Relaxed surfaces of Sc4TeS2 (Cmcm)

Miller indices refer to the conventional cell with roughly a = 3.7 Å, b = 12.2 Å, c = 12.5 Å. A slab's termination, or an adsorbate's site, needn't be the most stable one. Unless it was free, the lattice is the bulk crystal's, which may come from another functional.

A (023) slab (32 S, 64 Sc and 16 Te atoms), relaxed in r2SCAN:
112
Lattice="7.4924 0 0 1.8731 22.1668 0 0 0 28.6437" pbc="T T F"
Sc 3.745 2.381 7.848
Sc 7.495 2.384 7.855
Sc 1.878 18.642 7.868
Sc 3.652 21.91 7.957
Sc 7.59 21.906 7.959
S 1.873 8.474 8.618
S 5.62 8.478 8.623
Sc 3.747 6.8 8.709
Sc 7.492 6.8 8.711
Te 1.875 15.857 8.846
Te 1.873 4.437 8.947
Te 5.621 4.435 8.94
S 7.384 19.542 8.921
S 3.858 19.552 8.928
S 1.873 11.86 9.337
S 3.748 0.499 9.425
S 5.62 11.875 9.374
S 7.494 0.553 9.539
Sc 3.746 10.022 9.639
Sc 7.493 10.023 9.638
Te 5.619 15.678 9.59
Sc 3.724 13.522 9.85
Sc 7.517 13.525 9.852
Sc 3.667 17.578 10.508
Sc 7.576 17.57 10.508
Sc 1.867 20.416 10.456
Sc 5.632 20.439 10.495
Sc 1.895 1.902 10.618
Sc 5.6 1.9 10.618
Sc 3.749 4.78 11.231
Sc 7.491 4.782 11.232
Sc 1.874 7.708 11.15
Sc 5.619 7.706 11.152
Sc 1.874 11.639 11.962
Sc 5.619 11.641 11.978
S 3.746 2.501 12.338
S 7.494 2.503 12.336
S 3.741 13.356 12.323
S 7.498 13.355 12.324
Te 3.746 9.41 12.61
Te 7.492 9.409 12.609
S 1.872 5.743 12.726
S 5.621 5.743 12.728
Sc 5.62 15.109 12.681
Te 3.745 20.808 12.79
Te 7.493 20.799 12.816
Sc 1.871 15.069 12.921
S 3.735 16.868 12.901
S 7.503 16.872 12.908
Sc 1.875 18.593 13.244
Sc 5.616 18.582 13.23
Sc 1.875 3.469 13.78
Sc 5.618 3.469 13.778
Sc 3.752 0.587 13.954
Sc 7.486 0.588 13.953
Sc 3.746 6.596 14.321
Sc 7.493 6.602 14.323
Sc 3.752 12.611 14.69
Sc 7.487 12.611 14.69
Sc 1.871 9.73 14.864
Sc 5.621 9.729 14.866
Sc 3.745 16.772 15.4
Sc 7.496 16.784 15.414
S 1.885 18.497 15.743
S 5.608 18.493 15.735
Sc 3.748 20.297 15.723
Te 5.618 14.567 15.828
S 1.874 7.456 15.917
S 5.618 7.455 15.916
Te 1.875 14.558 15.854
Te 3.746 3.79 16.035
Te 7.492 3.789 16.033
Sc 7.491 20.256 15.963
S 3.745 10.695 16.308
S 7.492 10.698 16.305
S 1.878 22.009 16.321
S 5.614 22.01 16.32
Sc 1.872 1.56 16.681
Sc 5.619 1.558 16.666
Sc 3.747 8.417 17.412
Sc 7.49 8.418 17.412
Sc 1.872 5.49 17.493
Sc 5.62 5.492 17.492
Sc 1.851 11.296 18.025
Sc 5.638 11.298 18.026
Sc 7.48 14.926 18.149
Sc 1.953 17.787 18.136
Sc 5.536 17.796 18.136
Sc 3.753 14.95 18.188
Sc 1.896 21.843 18.794
Sc 5.595 21.841 18.792
Sc 3.746 3.176 19.006
Sc 7.492 3.177 19.005
S 3.744 12.646 19.105
Te 7.493 19.688 19.054
S 7.49 12.7 19.219
S 1.873 1.338 19.307
S 5.618 1.324 19.27
Te 1.873 8.762 19.697
Te 5.618 8.763 19.703
S 1.761 15.813 19.715
S 5.728 15.823 19.723
Te 3.744 19.509 19.797
Sc 3.746 6.399 19.933
Sc 7.492 6.398 19.934
S 1.873 4.724 20.026
S 5.619 4.721 20.021
Sc 1.967 13.455 20.687
Sc 5.521 13.459 20.685
Sc 3.744 10.814 20.789
Sc 7.493 10.817 20.796
Sc 3.741 16.724 20.776

A (001) slab (8 S, 16 Sc and 4 Te atoms), relaxed in r2SCAN:
28
Lattice="3.7462 0 0 0 12.2197 0 0 0 27.3657" pbc="T T F"
Sc 1.873 0.858 7.63
Te 0 10.873 7.599
Sc 0 3.063 9.031
Sc 1.873 9.329 9.229
S 0 7.642 9.682
S 1.873 1.621 9.958
Sc 0 12.134 10.387
Sc 1.873 6.332 10.965
S 0 4.512 11.132
S 1.873 10.613 11.385
Sc 0 8.94 11.944
Sc 1.873 2.999 12.004
Sc 0 5.233 13.594
Te 0 1.385 13.671
Te 1.873 7.495 13.695
Sc 1.873 11.343 13.771
Sc 1.873 2.83 15.422
Sc 0 9.109 15.361
S 0 4.503 15.98
S 1.873 10.622 16.233
Sc 0 0.222 16.401
Sc 1.873 6.024 16.979
S 0 7.731 17.408
S 1.873 1.532 17.684
Sc 0 3.22 18.137
Sc 1.873 9.173 18.334
Sc 0 6.968 19.735
Te 1.873 4.763 19.766
